Relaxed structures from a DFT study of the gas-phase reaction CH3C(O)OH + SiH(OSiH3)3 → H2 + Si(OSiH3)3(OC(O)(CH3)); second reactant: a molecular model of a hydride, surface modeled: silica

They can include metastable forms and fragments. Learned potentials proposed many of the starting structures.

The reactants' complex (2 C, 14 H, 5 O and 4 Si atoms, singlet), relaxed in ωB97X-D3(BJ):
25
pbc="F F F"
C 2.776 -3.241 -0.295
H 2.494 -3.943 0.505
H 2.605 -3.699 -1.276
H 3.842 -3.004 -0.165
C 1.958 -1.985 -0.166
O 1.201 -1.561 -1.018
O 2.143 -1.364 1.003
H 1.581 -0.556 0.993
Si -2.378 3.132 -0.799
H -2.364 4.59 -0.53
H -3.244 2.452 0.197
H -2.906 2.88 -2.164
O -0.827 2.592 -0.676
Si -0.139 1.11 -0.731
H 0.909 1.101 -1.753
O -1.332 0.052 -1.003
Si -1.776 -1.508 -0.723
H -1.168 -2.008 0.536
H -3.253 -1.501 -0.562
H -1.419 -2.379 -1.864
O 0.521 0.884 0.769
Si 0.247 1.802 2.126
H -1.211 1.949 2.358
H 0.873 3.137 1.983
H 0.868 1.068 3.254
